Relaxed structures from a DFT study of atomic N adsorbed on Si(100)-(2×1), with one OH and one H on each dimer, and every OH on the same side of the row

They can include metastable forms and reference structures, such as a clean host or a free molecule. Learned potentials proposed many of the starting structures, and made any amorphous part.

A slab (H24NO4Si56, net moment 1 μB), relaxed in r2SCAN+rVV10 with the first 32 atoms held:
85
Lattice="10.8715 0 0 0 10.8715 0 0 0 28" pbc="T T F"
H 0.806 0.806 5.006
H 6.239 0.804 5
H 1.912 1.912 5.006
H 7.35 1.914 5
H 3.524 3.524 5.006
H 8.957 3.522 5
H 4.63 4.63 5.006
H 10.068 4.632 5
H 0.804 6.239 5
H 6.242 6.242 5.006
H 7.348 7.348 5.006
H 1.914 7.35 5
H 3.522 8.957 5
H 8.959 8.959 5.006
H 4.632 10.068 5
H 10.066 10.066 5.006
Si 0 0 5.928
Si 5.436 0 5.928
Si 2.718 2.718 5.928
Si 8.154 2.718 5.928
Si 0 5.436 5.928
Si 5.436 5.436 5.928
Si 2.718 8.154 5.928
Si 8.154 8.154 5.928
Si 4.077 1.359 7.287
Si 9.513 1.359 7.287
Si 1.359 4.077 7.287
Si 6.795 4.077 7.287
Si 4.077 6.795 7.287
Si 9.513 6.795 7.287
Si 1.359 9.513 7.287
Si 6.795 9.513 7.287
Si 2.718 0.016 8.641
Si 5.475 2.664 8.641
Si 8.212 5.396 8.634
Si 2.692 5.461 8.64
Si 5.411 8.177 8.639
Si 10.857 8.153 8.649
Si 8.132 0.013 8.653
Si 10.858 2.74 8.653
Si 4.073 4.042 9.878
Si 6.824 6.78 9.87
Si 1.355 1.388 9.975
Si 1.318 6.8 10.05
Si 9.475 9.511 9.981
Si 4.064 9.552 10.039
Si 6.798 1.32 10.11
Si 9.549 4.075 10.108
Si 5.482 5.38 11.138
Si 10.845 0.024 11.281
Si 2.754 2.751 11.288
Si 8.104 8.108 11.29
Si 2.622 8.247 11.381
Si 8.175 2.7 11.474
Si 0.051 5.443 11.526
Si 5.43 10.809 11.52
Si 4.283 6.95 12.323
Si 4.031 1.42 12.749
Si 6.737 4.128 12.688
Si 9.585 1.316 12.799
Si 1.633 4.167 12.812
Si 9.439 6.844 12.757
Si 6.703 9.236 12.822
Si 1.262 9.615 12.764
Si 2.22 0.536 13.958
Si 0.575 2.321 13.971
Si 5.051 3.146 13.989
Si 7.706 5.822 13.992
N 4.316 6.512 14.03
Si 10.339 8.661 13.955
Si 8.563 10.315 13.951
Si 3.497 4.965 14.282
Si 5.873 7.351 14.308
H 5.58 2.695 15.313
H 8.158 5.297 15.318
H 2.579 0.162 15.36
H 10.708 8.303 15.36
O 0.095 2.712 15.515
O 8.02 10.63 15.499
O 2.794 4.951 15.781
O 5.739 7.982 15.822
H 8.579 0.315 16.049
H 0.684 3.321 15.975
H 6.339 8.71 16.024
H 3.111 5.616 16.4
